Relaxed structures: Pnma Ir3Si4(100) on Immm V3B4(001)

3 cells of Ir3Si4(100) on 7 of V3B4(001), with [011] along [120]; the film is strained by +0.9% and −2.9% in the plane and +0.7% along its normal. The learned potential PET-MAD placed the film on the substrate, for up to three pairs of terminations. DFT then relaxed up to 6 Å on each side of the interface, with the rest of the substrate held and the rest of the film rigid, and the same atoms of each slab alone.

The interface (56 B, 36 Ir, 48 Si and 42 V atoms), relaxed in r2SCAN+rVV10:
182
Lattice="2.9671 6.0437 0 -8.9014 3.0219 0 0 0 44.8" pbc="T T F"
V -2.966 1.509 7.091
V 0.001 1.509 7.091
V -5.933 4.531 7.091
V -2.966 4.531 7.091
V 0.001 4.531 7.091
V -5.933 7.553 7.091
V -2.966 7.553 7.091
B -7.416 3.016 7.61
B -4.449 3.016 7.61
B -1.481 3.016 7.61
B -7.416 6.038 7.61
B -4.449 6.038 7.61
B -1.482 6.038 7.61
B 1.486 6.038 7.61
B -5.934 3.021 8.576
B -2.967 3.021 8.576
B 0 3.021 8.576
B -5.934 6.042 8.576
B -2.967 6.042 8.576
B 0 6.042 8.576
B 2.967 6.042 8.576
V -1.484 1.51 9.476
V -7.418 4.532 9.476
V -4.451 4.532 9.476
V -1.484 4.532 9.476
V 1.483 4.532 9.476
V -4.451 7.554 9.476
V -1.484 7.554 9.476
B -5.935 3.02 10.307
B -2.968 3.02 10.307
B -0.001 3.02 10.307
B -5.935 6.042 10.307
B -2.968 6.042 10.307
B -0.001 6.042 10.307
B 2.967 6.042 10.307
B -7.418 3.022 11.24
B -4.451 3.022 11.24
B -1.484 3.022 11.24
B 1.484 3.022 11.24
B -4.451 6.044 11.24
B -1.484 6.044 11.24
B 1.484 6.044 11.24
V -2.967 1.511 11.909
V 0 1.511 11.909
V -5.934 4.533 11.909
V -2.967 4.533 11.909
V 0 4.533 11.909
V -5.934 7.555 11.909
V -2.967 7.555 11.909
V -7.418 3.022 13.549
V -4.451 3.022 13.549
V -1.484 3.022 13.549
V 1.484 3.022 13.549
V -4.451 6.044 13.549
V -1.484 6.044 13.549
V 1.484 6.044 13.549
B -2.967 1.508 14.222
B 0 1.512 14.224
B -5.936 4.532 14.219
B -2.965 4.533 14.219
B 0.002 4.533 14.225
B -5.94 7.556 14.221
B -2.967 7.555 14.216
B -4.451 4.528 15.148
B -4.454 7.555 15.142
B -1.483 1.508 15.157
B -7.419 4.536 15.156
B -1.481 4.535 15.157
B 1.481 4.537 15.165
B -1.485 7.551 15.155
V 0 0.007 16.011
V -5.937 3.023 15.996
V -2.968 3.015 16.012
V -0.001 3.027 16.034
V -5.939 6.046 16.014
V -2.966 6.046 15.999
V 0 6.044 16.017
B -1.5 1.49 16.898
B -7.412 4.538 16.894
B -4.457 4.504 16.873
B 1.475 4.538 16.913
B -1.47 4.551 16.888
B -1.49 7.543 16.899
B -4.444 7.565 16.864
B -2.981 1.531 17.794
B -0.018 1.503 17.779
B -5.919 4.537 17.806
B -2.961 4.514 17.764
B 0.002 4.531 17.833
B -5.934 7.553 17.77
B -2.978 7.572 17.78
V -7.459 3.052 18.447
V -1.5 3.05 18.446
V -4.378 6.021 18.392
V -4.503 3.002 18.485
V -7.385 6.027 18.515
V -1.479 6.057 18.524
V 1.481 6.036 18.55
Si -3.013 4.41 19.831
Si -5.558 7.367 19.791
Si -0.257 1.685 19.88
Si 0.114 4.273 20.126
Si -6.611 4.258 20.403
Si -1.687 7.39 20.535
Ir 0.305 6.286 21.201
Ir -8.594 3.038 21.339
Ir -1.695 3.047 21.314
Ir -3.645 6.177 21.27
Ir -4.595 3.487 21.368
Ir -6.777 6.405 21.43
Si -1.598 5.281 22.246
Si -6.506 2.304 22.268
Si 0.294 2.245 22.41
Si -3.162 2.257 23.047
Si -5.131 5.322 23.028
Si 1.752 5.271 23.079
Ir -5.232 3.131 24.133
Ir -0.299 6.151 24.091
Ir -3.211 6.467 24.145
Ir -8.169 3.427 24.157
Ir -1.236 3.431 24.162
Ir -7.211 6.12 24.181
Si -1.341 1.222 24.729
Si -3.307 4.264 24.722
Si -5.282 7.268 24.732
Si -6.592 4.355 25.749
Si 0.331 4.355 25.749
Si -1.647 7.377 25.749
Si -8.809 3.025 26.511
Si -1.885 3.026 26.511
Si -3.863 6.047 26.511
Ir -4.255 3.669 26.863
Ir -6.233 6.691 26.863
Ir 0.691 6.691 26.863
Ir -7.184 4.021 28.057
Ir -0.261 4.021 28.057
Ir -2.239 7.043 28.057
Si -0.655 1.641 28.412
Si -2.633 4.662 28.412
Si -4.611 7.684 28.412
Si -4.853 3.339 29.172
Si -6.831 6.361 29.172
Si 0.092 6.361 29.172
Si -8.145 3.458 30.18
Si -1.222 3.458 30.18
Si -3.2 6.479 30.18
Ir -1.327 1.256 30.765
Ir -4.229 1.554 30.806
Ir -3.305 4.278 30.765
Ir -6.207 4.576 30.806
Ir 0.717 4.576 30.806
Ir -5.283 7.3 30.765
Si -6.305 2.406 31.84
Si 0.618 2.406 31.84
Si -1.36 5.428 31.84
Si -2.844 2.404 32.578
Si -4.822 5.426 32.578
Si 2.101 5.426 32.578
Ir -0.77 1.566 33.594
Ir -6.772 4.266 33.635
Ir 0.152 4.266 33.635
Ir -2.748 4.588 33.594
Ir -1.827 7.288 33.635
Ir -4.726 7.61 33.594
Si -4.681 3.453 34.241
Si -6.659 6.474 34.241
Si 0.264 6.474 34.241
Si -8.361 3.324 35.248
Si -1.437 3.324 35.248
Si -3.415 6.346 35.248
Si -4.122 1.661 36.006
Si -6.101 4.683 36.006
Si 0.823 4.683 36.006
Ir -1.861 0.984 36.351
Ir -3.839 4.006 36.351
Ir -5.817 7.028 36.351
Ir -7.653 3.679 37.414
Ir -0.729 3.679 37.414
Ir -2.708 6.701 37.414
Si -5.472 2.946 37.787
Si -7.45 5.967 37.787
Si -0.527 5.968 37.787

The strained slab of Pnma Ir3Si4(100) alone (36 Ir and 48 Si atoms), relaxed in r2SCAN+rVV10:
84
Lattice="2.9671 6.0437 0 -8.9014 3.0219 0 0 0 32" pbc="T T F"
Si -1.17 1.346 7.023
Si -3.147 4.368 7.025
Si -5.126 7.391 7.024
Si -6.746 4.278 7.877
Si 0.177 4.278 7.877
Si -1.802 7.3 7.876
Ir -8.689 3.126 8.518
Ir -1.766 3.125 8.518
Ir -3.745 6.147 8.517
Ir -4.694 3.439 8.57
Ir -6.672 6.463 8.57
Ir 0.251 6.462 8.57
Si -6.615 2.288 9.543
Si 0.309 2.289 9.543
Si -1.669 5.31 9.543
Si -3.2 2.261 10.294
Si -5.178 5.283 10.294
Si 1.745 5.283 10.294
Ir -5.278 3.103 11.369
Ir -8.192 3.422 11.392
Ir -1.269 3.422 11.392
Ir -7.256 6.125 11.369
Ir -0.333 6.125 11.369
Ir -3.247 6.444 11.392
Si -1.368 1.217 11.962
Si -3.346 4.239 11.962
Si -5.324 7.261 11.962
Si -6.624 4.35 12.983
Si 0.299 4.35 12.983
Si -1.679 7.371 12.983
Si -8.841 3.02 13.745
Si -1.917 3.02 13.745
Si -3.895 6.042 13.745
Ir -4.287 3.664 14.097
Ir -6.265 6.686 14.097
Ir 0.658 6.686 14.097
Ir -7.216 4.016 15.291
Ir -0.293 4.016 15.291
Ir -2.271 7.037 15.291
Si -0.687 1.635 15.646
Si -2.665 4.657 15.646
Si -4.643 7.679 15.646
Si -4.885 3.334 16.406
Si -6.863 6.356 16.406
Si 0.06 6.356 16.406
Si -8.177 3.452 17.415
Si -1.254 3.452 17.415
Si -3.232 6.474 17.415
Ir -1.359 1.251 17.999
Ir -4.261 1.549 18.04
Ir -3.337 4.273 17.999
Ir -6.239 4.571 18.04
Ir 0.685 4.571 18.04
Ir -5.315 7.295 17.999
Si -6.337 2.401 19.074
Si 0.586 2.401 19.074
Si -1.392 5.423 19.074
Si -2.876 2.399 19.812
Si -4.854 5.42 19.812
Si 2.069 5.42 19.812
Ir -0.802 1.561 20.828
Ir -2.78 4.583 20.828
Ir -4.758 7.605 20.828
Ir -6.804 4.261 20.869
Ir 0.12 4.261 20.869
Ir -1.859 7.283 20.869
Si -4.713 3.448 21.475
Si -6.691 6.469 21.475
Si 0.232 6.469 21.475
Si -8.393 3.319 22.482
Si -1.469 3.319 22.482
Si -3.447 6.341 22.482
Si -4.154 1.655 23.24
Si -6.133 4.677 23.24
Si 0.791 4.677 23.24
Ir -1.893 0.979 23.585
Ir -3.871 4.001 23.585
Ir -5.849 7.022 23.585
Ir -7.685 3.674 24.648
Ir -0.761 3.674 24.648
Ir -2.74 6.696 24.648
Si -5.504 2.941 25.021
Si 1.42 2.941 25.021
Si -0.559 5.962 25.021

The interface (56 B, 36 Ir, 48 Si and 42 V atoms), relaxed in r2SCAN+rVV10:
182
Lattice="2.9671 6.0437 0 -8.9014 3.0219 0 0 0 44.8" pbc="T T F"
V -2.966 1.509 6.912
V 0.001 1.509 6.912
V -5.933 4.531 6.912
V -2.966 4.531 6.912
V 0.001 4.531 6.912
V -5.933 7.553 6.912
V -2.966 7.553 6.912
B -7.416 3.016 7.431
B -4.449 3.016 7.431
B -1.481 3.016 7.431
B -7.416 6.038 7.431
B -4.449 6.038 7.431
B -1.482 6.038 7.431
B 1.486 6.038 7.431
B -5.934 3.021 8.398
B -2.967 3.021 8.398
B 0 3.021 8.398
B -5.934 6.042 8.398
B -2.967 6.042 8.398
B 0 6.042 8.398
B 2.967 6.042 8.398
V -1.484 1.51 9.297
V -7.418 4.532 9.297
V -4.451 4.532 9.297
V -1.484 4.532 9.297
V 1.483 4.532 9.297
V -4.451 7.554 9.297
V -1.484 7.554 9.297
B -5.935 3.02 10.128
B -2.968 3.02 10.128
B -0.001 3.02 10.128
B -5.935 6.042 10.128
B -2.968 6.042 10.128
B -0.001 6.042 10.128
B 2.967 6.042 10.128
B -7.418 3.022 11.061
B -4.451 3.022 11.061
B -1.484 3.022 11.061
B 1.484 3.022 11.061
B -4.451 6.044 11.061
B -1.484 6.044 11.061
B 1.484 6.044 11.061
V -2.967 1.511 11.73
V 0 1.511 11.73
V -5.934 4.533 11.73
V -2.967 4.533 11.73
V 0 4.533 11.73
V -5.934 7.555 11.73
V -2.967 7.555 11.73
V -7.418 3.022 13.37
V -4.451 3.022 13.37
V -1.484 3.022 13.37
V 1.484 3.022 13.37
V -4.451 6.044 13.37
V -1.484 6.044 13.37
V 1.484 6.044 13.37
B -2.97 1.512 14.045
B 0 1.511 14.042
B -5.934 4.533 14.044
B -2.966 4.535 14.047
B -0.001 4.533 14.043
B -5.938 7.554 14.039
B -2.964 7.555 14.037
B -4.453 1.514 14.979
B -1.485 1.508 14.969
B -7.419 4.536 14.977
B -4.448 4.533 14.98
B -1.481 4.537 14.982
B 1.477 4.528 14.978
B -4.449 7.555 14.96
V -5.932 3.024 15.835
V -2.975 3.02 15.84
V 0 3.023 15.846
V -5.939 6.043 15.83
V -2.957 6.049 15.847
V 0.001 6.041 15.836
V 2.957 6.037 15.833
B -4.452 1.536 16.72
B -1.494 1.485 16.698
B -7.414 4.55 16.717
B -4.449 4.52 16.718
B -1.465 4.544 16.725
B 1.465 4.515 16.718
B -4.438 7.539 16.675
B -2.975 1.514 17.613
B -0.016 1.516 17.606
B -5.927 4.539 17.647
B -2.952 4.555 17.628
B -5.948 7.532 17.558
B -2.96 7.578 17.633
B 0.005 4.51 17.667
V -7.447 3.007 18.197
V -1.544 2.997 18.21
V -4.449 6.033 18.213
V 1.465 6.036 18.315
V -1.409 6.103 18.31
V -4.433 3.062 18.369
V -7.367 6.048 18.353
Si -5.624 7.598 19.601
Si -0.186 1.739 19.809
Si -2.798 4.75 19.764
Ir -2.921 7.357 20.04
Ir -0.29 4.271 20.082
Ir -6.914 4.013 20.353
Ir -1.996 0.727 21.115
Ir -4.282 3.641 21.231
Ir -6.544 6.713 21.447
Si -1.898 3.084 21.543
Si -4.179 6.088 21.606
Si -8.707 3.085 21.701
Si -1.93 7.403 22.242
Si 0.171 4.482 22.393
Si -6.656 4.44 22.587
Si -1.448 1.294 23.334
Si -3.424 4.259 23.328
Si -5.457 7.303 23.458
Ir -0.475 6.258 23.947
Ir -1.349 3.503 23.996
Ir -3.373 6.461 23.98
Ir -5.33 3.098 24.055
Ir 1.52 3.179 24.127
Ir -8.286 3.469 24.06
Si -3.248 2.338 25.051
Si -5.281 5.305 25.071
Si 1.591 5.379 25.066
Si -6.768 2.311 25.822
Si 0.155 2.311 25.822
Si -1.823 5.332 25.822
Ir 0.054 0.142 26.856
Ir -1.924 3.164 26.856
Ir -4.819 3.454 26.897
Ir -3.902 6.186 26.856
Ir -6.798 6.475 26.897
Ir 0.126 6.475 26.897
Si -6.904 4.274 27.482
Si 0.019 4.274 27.482
Si -1.959 7.296 27.482
Si -1.302 1.376 28.491
Si -3.28 4.397 28.491
Si -5.258 7.419 28.491
Si -5.496 3.068 29.253
Si 1.427 3.068 29.253
Si -0.551 6.09 29.253
Ir -7.865 3.712 29.605
Ir -0.942 3.712 29.605
Ir -2.92 6.734 29.605
Ir -1.893 1.042 30.798
Ir -3.872 4.064 30.798
Ir -5.85 7.085 30.798
Si -4.266 1.683 31.154
Si -6.244 4.705 31.154
Si 0.679 4.705 31.154
Si -8.464 3.382 31.914
Si -1.541 3.382 31.914
Si -3.519 6.404 31.914
Si -4.825 3.482 32.932
Si -6.804 6.504 32.932
Si 0.12 6.504 32.932
Ir -0.91 1.605 33.506
Ir -6.904 4.301 33.506
Ir 0.019 4.301 33.506
Ir -2.888 4.627 33.506
Ir -1.959 7.323 33.506
Ir -4.866 7.649 33.506
Si -2.991 2.444 34.59
Si -4.969 5.466 34.59
Si 1.954 5.466 34.59
Si -6.508 2.422 35.36
Si 0.415 2.422 35.36
Si -1.563 5.444 35.36
Ir -1.532 1.253 36.315
Ir -3.51 4.275 36.315
Ir -5.488 7.297 36.315
Ir -4.441 1.585 36.366
Ir -6.42 4.607 36.366
Ir 0.504 4.607 36.366
Si -8.364 3.449 37.001
Si -1.44 3.449 37.001
Si -3.418 6.471 37.001
Si -4.996 3.387 37.914
Si -6.974 6.409 37.914
Si -0.051 6.409 37.914

The strained slab of Pnma Ir3Si4(100) alone (36 Ir and 48 Si atoms), relaxed in r2SCAN+rVV10:
84
Lattice="2.9671 6.0437 0 -8.9014 3.0219 0 0 0 32" pbc="T T F"
Si -4.895 7.691 6.892
Si -2.738 4.876 7.006
Si -0.526 1.831 7.056
Ir -7.311 3.866 7.394
Ir -0.542 4.132 7.376
Ir -2.66 7.2 7.38
Ir -4.353 3.741 8.418
Ir 0.699 6.799 8.433
Ir -6.432 6.763 8.488
Si -0.055 0.022 8.803
Si -2.083 3.086 8.76
Si -4.129 6.088 8.784
Si -1.816 7.445 9.518
Si -6.733 4.417 9.556
Si 0.169 4.449 9.557
Si -1.517 1.282 10.544
Si -3.516 4.285 10.518
Si -5.504 7.302 10.558
Ir -1.432 3.488 11.148
Ir -3.42 6.489 11.143
Ir -5.433 3.15 11.215
Ir 1.478 3.152 11.218
Ir -8.346 3.463 11.158
Ir -0.5 6.202 11.193
Si -3.357 2.33 12.209
Si -5.34 5.332 12.215
Si 1.574 5.344 12.213
Si 0.086 2.313 12.97
Si -1.892 5.335 12.97
Si -3.87 8.357 12.97
Ir -0.015 0.145 14.005
Ir -1.993 3.167 14.005
Ir -4.889 3.456 14.046
Ir -3.971 6.189 14.005
Ir -6.867 6.478 14.046
Ir 0.057 6.478 14.046
Si -6.973 4.277 14.631
Si -0.05 4.277 14.631
Si -2.028 7.299 14.631
Si -1.371 1.378 15.64
Si -3.349 4.4 15.64
Si -5.327 7.422 15.64
Si -5.565 3.071 16.402
Si 1.358 3.071 16.402
Si -0.62 6.093 16.402
Ir -7.934 3.715 16.754
Ir -1.011 3.715 16.754
Ir -2.989 6.737 16.754
Ir -1.962 1.044 17.947
Ir -3.941 4.066 17.947
Ir -5.919 7.088 17.947
Si -4.335 1.686 18.303
Si -6.313 4.708 18.303
Si 0.61 4.708 18.303
Si -8.533 3.384 19.063
Si -1.61 3.384 19.063
Si -3.588 6.406 19.063
Si -4.894 3.485 20.081
Si -6.873 6.507 20.081
Si 0.051 6.507 20.081
Ir -0.979 1.607 20.655
Ir -6.973 4.304 20.654
Ir -0.05 4.304 20.654
Ir -2.957 4.629 20.655
Ir -2.028 7.326 20.654
Ir -4.935 7.651 20.655
Si -3.06 2.447 21.739
Si -5.038 5.468 21.739
Si 1.885 5.469 21.739
Si -6.577 2.425 22.509
Si 0.346 2.425 22.509
Si -1.632 5.447 22.509
Ir -1.601 1.256 23.464
Ir -4.511 1.588 23.515
Ir -3.579 4.278 23.464
Ir -6.489 4.61 23.515
Ir 0.435 4.61 23.515
Ir -5.557 7.299 23.464
Si -8.433 3.451 24.15
Si -1.509 3.451 24.15
Si -3.487 6.473 24.15
Si -5.065 3.389 25.063
Si -7.043 6.411 25.063
Si -0.12 6.411 25.063

The interface (56 B, 36 Ir, 48 Si and 42 V atoms), relaxed in r2SCAN+rVV10:
182
Lattice="2.9671 6.0437 0 -8.9014 3.0219 0 0 0 44.8" pbc="T T F"
V -2.966 1.509 6.942
V 0.001 1.509 6.942
V -5.933 4.531 6.942
V -2.966 4.531 6.942
V 0.001 4.531 6.942
V -5.933 7.553 6.942
V -2.966 7.553 6.942
B -7.416 3.016 7.461
B -4.449 3.016 7.461
B -1.481 3.016 7.461
B -7.416 6.038 7.461
B -4.449 6.038 7.461
B -1.482 6.038 7.461
B 1.486 6.038 7.461
B -5.934 3.021 8.428
B -2.967 3.021 8.428
B 0 3.021 8.428
B -5.934 6.042 8.428
B -2.967 6.042 8.428
B 0 6.042 8.428
B 2.967 6.042 8.428
V -1.484 1.51 9.327
V -7.418 4.532 9.327
V -4.451 4.532 9.327
V -1.484 4.532 9.327
V 1.483 4.532 9.327
V -4.451 7.554 9.327
V -1.484 7.554 9.327
B -5.935 3.02 10.158
B -2.968 3.02 10.158
B -0.001 3.02 10.158
B -5.935 6.042 10.158
B -2.968 6.042 10.158
B -0.001 6.042 10.158
B 2.967 6.042 10.158
B -7.418 3.022 11.091
B -4.451 3.022 11.091
B -1.484 3.022 11.091
B 1.484 3.022 11.091
B -4.451 6.044 11.091
B -1.484 6.044 11.091
B 1.484 6.044 11.091
V -2.967 1.511 11.76
V 0 1.511 11.76
V -5.934 4.533 11.76
V -2.967 4.533 11.76
V 0 4.533 11.76
V -5.934 7.555 11.76
V -2.967 7.555 11.76
V -7.418 3.022 13.4
V -4.451 3.022 13.4
V -1.484 3.022 13.4
V 1.484 3.022 13.4
V -4.451 6.044 13.4
V -1.484 6.044 13.4
V 1.484 6.044 13.4
B -2.965 1.512 14.065
B 0.003 1.517 14.075
B -5.937 4.535 14.072
B -2.965 4.531 14.069
B 0.002 4.532 14.071
B -5.934 7.553 14.072
B -2.968 7.557 14.066
B -1.483 1.515 15.005
B -7.415 4.54 15.019
B -4.454 4.537 15.001
B -1.48 4.524 15.004
B 1.485 4.528 15.009
B -4.448 7.554 15.004
B -1.482 7.552 14.993
V 0.002 0.005 15.854
V -5.942 3.028 15.865
V -2.964 3.022 15.854
V 0.001 3.022 15.871
V -5.926 6.048 15.873
V -2.96 6.037 15.851
V -0.006 6.041 15.857
B -1.478 1.535 16.74
B -1.472 4.504 16.75
B -4.442 4.551 16.733
B -4.446 7.546 16.746
B -1.483 7.539 16.718
B 1.486 4.53 16.75
B -7.42 4.553 16.779
B -2.982 1.488 17.641
B -2.961 4.502 17.605
B 0.001 4.542 17.65
B -5.924 7.566 17.621
B -2.958 7.56 17.608
B 0.008 1.525 17.653
B -5.932 4.555 17.657
V -4.459 3.019 18.234
V -1.526 6.013 18.303
V 1.493 6.093 18.258
V -7.411 2.99 18.376
V -1.488 2.982 18.424
V 1.491 3.071 18.406
V -4.335 6.042 18.387
Si -3.273 1.598 19.776
Si -5.704 4.5 19.757
Si 1.539 4.707 20.169
Ir -3.498 3.816 20.713
Ir -0.479 3.549 20.792
Ir -2.462 6.509 20.774
Ir -5.377 6.635 20.758
Ir -1.401 0.846 20.93
Ir -7.461 3.368 20.883
Si -5.344 2.63 21.404
Si -7.396 5.582 21.414
Si -0.41 5.735 21.415
Si -2.075 2.661 22.401
Si -4.015 5.571 22.425
Si -6.016 8.529 22.485
Si -6.767 3.865 23.231
Si 0.164 3.929 23.203
Si -1.81 6.932 23.188
Ir -4.377 3.266 23.561
Ir -6.399 6.257 23.575
Ir 0.525 6.302 23.596
Ir -1.464 2.93 24.748
Ir -3.417 5.926 24.742
Ir -8.405 2.891 24.79
Si -6.012 2.262 25.108
Si 0.891 2.26 25.106
Si -1.061 5.3 25.114
Si -3.812 3.606 25.875
Si -5.79 6.628 25.875
Si 1.133 6.628 25.875
Si -7.44 3.486 26.88
Si -0.517 3.486 26.88
Si -2.495 6.508 26.88
Ir -2.456 2.373 27.509
Ir -5.357 2.665 27.467
Ir -4.434 5.394 27.509
Ir 2.489 5.394 27.509
Ir -7.335 5.687 27.467
Ir -0.412 5.687 27.467
Si -0.38 1.52 28.541
Si -2.358 4.542 28.541
Si -4.336 7.564 28.541
Si -3.842 1.52 29.28
Si -5.82 4.542 29.28
Si 1.103 4.542 29.28
Ir -5.921 2.373 30.314
Ir 1.002 2.373 30.314
Ir -0.976 5.395 30.314
Ir -1.893 2.663 30.355
Ir -3.871 5.685 30.355
Ir -5.85 8.707 30.355
Si -3.978 3.484 30.94
Si -5.956 6.505 30.94
Si 0.967 6.505 30.94
Si -7.277 3.607 31.949
Si -0.354 3.607 31.949
Si -2.332 6.629 31.949
Si -2.57 2.278 32.711
Si -4.548 5.3 32.711
Si 2.375 5.3 32.711
Ir -4.938 2.918 33.063
Ir -6.916 5.94 33.063
Ir 0.007 5.94 33.063
Ir -7.913 3.254 34.24
Ir -0.99 3.254 34.24
Ir -2.968 6.276 34.24
Si -1.342 0.883 34.651
Si -3.32 3.905 34.651
Si -5.298 6.927 34.651
Si -5.555 2.576 35.354
Si -7.533 5.598 35.354
Si -0.61 5.598 35.354
Si -1.889 2.667 36.476
Si -3.867 5.689 36.476
Si -5.845 8.711 36.476
Ir -3.95 3.485 36.94
Ir -6.86 3.861 36.897
Ir 0.063 3.861 36.897
Ir -5.928 6.507 36.94
Ir 0.996 6.507 36.94
Ir -1.915 6.883 36.897
Si 0.012 1.706 37.886
Si -1.966 4.728 37.886
Si -3.944 7.75 37.886

The strained slab of Pnma Ir3Si4(100) alone (36 Ir and 48 Si atoms), relaxed in r2SCAN+rVV10:
84
Lattice="2.9671 6.0437 0 -8.9014 3.0219 0 0 0 32" pbc="T T F"
Si -3.268 1.707 7.065
Si -5.226 4.75 7.057
Si 1.798 4.813 7.112
Ir -1.224 0.912 8.108
Ir -7.233 3.53 8.058
Ir -0.241 3.5 8.076
Ir -3.239 3.849 8.07
Ir -2.237 6.477 8.068
Ir -5.125 6.887 8.12
Si -5.183 2.651 8.454
Si -7.076 5.728 8.482
Si -0.158 5.705 8.487
Si -1.901 2.625 9.648
Si -5.851 8.636 9.627
Si -3.85 5.575 9.652
Si -6.57 3.923 10.344
Si -1.613 6.939 10.346
Si 0.379 3.931 10.355
Ir -4.244 3.256 10.733
Ir -6.207 6.286 10.747
Ir 0.72 6.295 10.745
Ir -8.192 2.93 11.912
Ir -1.265 2.937 11.915
Ir -3.245 5.944 11.918
Si -5.839 2.279 12.267
Si 1.091 2.282 12.27
Si -0.883 5.309 12.272
Si -1.648 0.612 13.039
Si -3.626 3.634 13.039
Si -5.604 6.656 13.039
Si -7.254 3.514 14.044
Si -0.331 3.514 14.044
Si -2.309 6.536 14.044
Ir -5.171 2.693 14.631
Ir -7.149 5.715 14.631
Ir -0.226 5.715 14.631
Ir -2.27 2.401 14.673
Ir -4.248 5.422 14.673
Ir -6.226 8.444 14.673
Si -0.194 1.548 15.705
Si -2.172 4.57 15.705
Si -4.15 7.592 15.705
Si -3.656 1.548 16.444
Si -5.634 4.57 16.444
Si 1.289 4.57 16.444
Ir -5.735 2.401 17.478
Ir -1.707 2.691 17.519
Ir -7.713 5.423 17.478
Ir -0.79 5.423 17.478
Ir -3.686 5.713 17.519
Ir -5.664 8.735 17.519
Si -3.792 3.511 18.104
Si -5.77 6.533 18.104
Si 1.153 6.533 18.104
Si -7.091 3.635 19.113
Si -0.168 3.635 19.113
Si -2.146 6.657 19.113
Si -2.384 2.306 19.875
Si -4.362 5.327 19.875
Si 2.561 5.327 19.875
Ir -4.752 2.946 20.227
Ir -6.73 5.968 20.227
Ir 0.193 5.968 20.227
Ir -7.727 3.282 21.404
Ir -0.804 3.282 21.404
Ir -2.782 6.304 21.404
Si -1.156 0.911 21.815
Si -3.134 3.933 21.815
Si -5.112 6.955 21.815
Si -5.369 2.604 22.518
Si -7.347 5.626 22.518
Si -0.424 5.626 22.518
Si -1.703 2.695 23.64
Si -3.681 5.717 23.64
Si -5.659 8.739 23.64
Ir -3.764 3.513 24.103
Ir -6.674 3.889 24.061
Ir 0.249 3.889 24.061
Ir -5.742 6.535 24.103
Ir 1.182 6.535 24.103
Ir -1.729 6.911 24.061
Si 0.198 1.734 25.05
Si -1.78 4.756 25.05
Si -3.758 7.778 25.05
